Relaxed surfaces of SbScO4 (Pnc2)

Miller indices refer to the conventional cell with roughly a = 5.2 Å, b = 4.8 Å, c = 5.6 Å. A slab's termination, or an adsorbate's site, needn't be the most stable one. Unless it was free, the lattice is the bulk crystal's, which may come from another functional.

A (010) slab (24 O, 6 Sb and 6 Sc atoms), relaxed in r2SCAN+rVV10:
36
Lattice="5.1969 0 0 0 5.5879 0 0 0 29.0989" pbc="T T F"
O 4.321 0.45 7.48
O 1.66 4.908 7.649
Sc 2.727 0.817 8.527
Sb 0.084 4.893 8.674
O 3.616 4.917 9.688
O 0.918 0.669 9.817
O 0.81 3.394 9.794
O 3.546 2.143 9.94
Sb 5.163 1.948 10.986
Sc 2.562 3.786 10.988
O 1.601 2.197 11.996
O 4.316 3.401 12.138
O 4.333 0.621 12.217
O 1.61 4.971 12.357
Sc 2.575 1.039 13.358
Sb 5.174 4.722 13.36
O 3.535 4.975 14.352
O 0.821 0.61 14.51
O 0.821 3.404 14.589
O 3.535 2.181 14.747
Sb 5.174 1.928 15.738
Sc 2.575 3.833 15.74
O 1.61 2.177 16.741
O 4.333 3.415 16.882
O 4.316 0.607 16.961
O 1.601 4.991 17.103
Sc 2.562 0.992 18.111
Sb 5.163 4.742 18.113
O 3.546 4.937 19.159
O 0.81 0.601 19.305
O 0.918 3.463 19.281
O 3.616 2.123 19.411
Sb 0.084 2.099 20.425
Sc 2.727 3.611 20.572
O 1.66 2.114 21.45
O 4.321 3.244 21.619

A (012) slab (40 O, 10 Sb and 10 Sc atoms), relaxed in r2SCAN+rVV10 with the first 21 atoms held:
60
Lattice="5.1969 0 0 0 11.0376 0 0 0 26.9871" pbc="T T F"
O 3.562 4.008 11.302
Sb 0 3.014 11.574
Sc 2.598 0.521 12.027
O 0.847 10.343 12.229
O 1.635 2.292 12.309
O 0.847 4.756 12.269
O 1.635 7.474 12.506
Sb 0 6.481 12.779
Sc 2.598 3.987 13.232
O 4.35 2.772 13.434
O 3.562 5.759 13.513
O 4.35 8.223 13.474
O 3.562 10.941 13.711
Sb 0 9.947 13.983
Sc 2.598 7.454 14.437
O 0.847 6.238 14.638
O 0.847 0.652 14.678
O 1.635 9.225 14.718
O 1.635 3.37 14.916
Sb 0 2.376 15.188
Sc 2.598 10.921 15.641
O 1.104 1.897 7.452
O 1.686 4.686 7.651
Sb 0.298 3.499 8.076
Sc 2.694 1.16 8.509
O 3.708 2.936 8.498
O 4.488 5.349 8.612
O 4.256 11.003 8.65
O 3.598 8.036 8.852
Sb 5.129 7.082 9.312
Sc 2.715 4.691 9.45
O 0.834 8.856 9.818
O 1 3.375 9.903
O 1.628 6.405 9.856
O 1.638 0.491 10.07
Sb 5.138 10.596 10.289
Sc 2.58 8.149 10.748
O 4.33 1.317 11.043
O 4.289 6.824 11.071
O 3.574 9.843 11.166
O 4.3 4.087 15.752
O 4.299 9.669 15.873
O 3.669 1.62 16.118
O 3.51 6.906 16.094
Sb 5.102 5.784 16.381
O 0.964 2.193 17.047
Sc 2.76 3.498 17.033
O 0.753 7.492 17.075
O 1.475 5.051 17.26
O 1.412 10.407 17.282
Sb 5.071 9.16 17.651
Sc 2.588 6.719 17.912
O 4 5.349 17.98
O 4.101 10.895 18.314
O 3.402 8.505 18.425
Sb 5.099 1.488 18.478
O 3.703 2.686 18.725
Sc 2.235 10.221 19.126
O 0.806 8.945 19.347
O 1.214 0.93 19.687

A (012) slab (64 O, 16 Sb and 16 Sc atoms), relaxed in r2SCAN+rVV10 with the first 34 atoms held:
96
Lattice="5.1969 0 0 0 11.0376 0 0 0 34.2154" pbc="T T F"
O 3.562 10.941 13.711
Sb 0 9.947 13.983
Sc 2.598 7.454 14.437
O 0.847 6.238 14.638
O 0.847 0.652 14.678
O 1.635 9.225 14.718
O 1.635 3.37 14.916
Sb 0 2.376 15.188
Sc 2.598 10.921 15.641
O 4.35 9.705 15.843
O 3.562 1.654 15.923
O 4.35 4.118 15.883
O 3.562 6.837 16.12
Sb 0 5.843 16.393
Sc 2.598 3.35 16.846
O 0.847 2.134 17.048
O 1.635 5.121 17.128
O 0.847 7.585 17.088
O 1.635 10.303 17.325
Sb 0 9.31 17.597
Sc 2.598 6.816 18.051
O 4.35 0.014 18.293
O 4.35 5.601 18.253
O 3.562 8.588 18.332
O 3.562 2.732 18.53
Sb 0 1.739 18.802
Sc 2.598 10.283 19.256
O 1.635 1.017 19.537
O 0.847 3.481 19.497
O 0.847 9.067 19.457
O 1.635 6.199 19.735
Sb 0 5.205 20.007
Sc 2.598 2.712 20.46
O 4.35 1.496 20.662
O 1.066 1.853 7.459
O 1.644 4.637 7.63
Sb 0.266 3.453 8.089
Sc 2.658 1.122 8.5
O 3.668 2.898 8.461
O 4.468 5.316 8.614
O 4.219 10.967 8.647
O 3.578 7.987 8.854
Sb 5.106 7.04 9.335
Sc 2.686 4.651 9.408
O 1.612 6.363 9.847
O 0.803 8.825 9.814
O 0.973 3.343 9.918
O 1.605 0.458 10.064
Sb 5.101 10.569 10.284
Sc 2.56 8.112 10.721
O 4.304 1.289 11.06
O 4.284 6.81 11.106
O 3.558 3.972 11.221
O 3.54 9.806 11.162
Sb 5.178 2.986 11.608
Sc 2.551 0.46 12.021
O 0.798 10.326 12.206
O 1.613 2.25 12.34
O 0.812 4.735 12.302
O 1.626 7.452 12.477
Sb 5.192 6.467 12.823
Sc 2.583 3.975 13.181
O 4.328 2.77 13.45
O 3.551 5.734 13.546
O 4.359 8.205 13.526
O 3.55 4.498 20.731
O 4.35 6.97 20.689
O 3.564 9.718 20.999
Sb 5.188 8.684 21.226
Sc 2.566 6.221 21.6
O 0.806 4.969 21.888
O 0.896 10.428 21.884
O 1.619 7.982 21.99
O 1.768 2.099 22.182
Sb 0.109 1.139 22.36
Sc 2.603 9.681 22.926
O 4.359 2.809 22.957
O 4.27 8.384 23.091
O 3.46 5.627 23.279
O 3.828 0.332 23.389
Sb 5.068 4.527 23.611
O 1.061 0.918 24.228
Sc 2.8 2.268 24.274
O 0.694 6.229 24.318
O 1.439 3.787 24.488
O 1.33 9.161 24.51
Sb 5.006 7.892 24.893
Sc 2.538 5.459 25.104
O 3.946 4.07 25.179
Sb 5.066 0.193 25.548
O 4.009 9.618 25.499
O 3.332 7.234 25.643
O 3.731 1.432 25.915
Sc 2.162 8.984 26.371
O 0.736 7.697 26.585
O 1.129 10.701 26.838

A (010) slab (40 O, 10 Sb and 10 Sc atoms), relaxed in r2SCAN+rVV10 with the first 24 atoms held:
60
Lattice="5.1969 0 0 0 5.5879 0 0 0 38.6175" pbc="T T F"
O 0.847 3.381 14.589
O 3.562 2.168 14.745
Sb 0 1.9 15.739
Sc 2.598 3.823 15.739
O 1.635 2.168 16.734
O 4.35 3.381 16.89
O 4.35 0.587 16.969
O 1.635 4.962 17.124
Sc 2.598 1.029 18.119
Sb 0 4.694 18.119
O 3.562 4.962 19.114
O 0.847 0.587 19.269
O 0.847 3.381 19.348
O 3.562 2.168 19.504
Sb 0 1.9 20.499
Sc 2.598 3.823 20.499
O 1.635 2.168 21.493
O 4.35 3.381 21.649
O 4.35 0.587 21.728
O 1.635 4.962 21.884
Sc 2.598 1.029 22.878
Sb 0 4.694 22.878
O 3.562 4.962 23.873
O 0.847 0.587 24.029
O 4.349 0.431 7.48
O 1.688 4.889 7.649
Sc 2.754 0.797 8.527
Sb 0.112 4.873 8.673
O 3.644 4.897 9.688
O 0.946 0.648 9.819
O 0.838 3.374 9.793
O 3.573 2.123 9.941
Sb 5.191 1.928 10.986
Sc 2.589 3.767 10.986
O 1.628 2.178 11.997
O 4.343 3.382 12.137
O 4.363 0.602 12.22
O 1.639 4.951 12.359
Sc 2.604 1.022 13.359
Sb 0.006 4.7 13.361
O 3.567 4.961 14.355
O 0.854 0.584 14.515
O 0.854 3.378 24.102
O 3.567 2.167 24.263
Sb 0.006 1.906 25.257
Sc 2.604 3.816 25.259
O 1.639 2.157 26.259
O 4.363 3.396 26.398
O 4.343 0.588 26.481
O 1.628 4.972 26.621
Sc 2.589 0.973 27.631
Sb 5.191 4.722 27.632
O 3.573 4.917 28.676
O 0.838 0.58 28.825
O 0.946 3.442 28.799
O 3.644 2.103 28.929
Sb 0.112 2.079 29.944
Sc 2.754 3.591 30.09
O 1.688 2.095 30.968
O 4.349 3.225 31.137
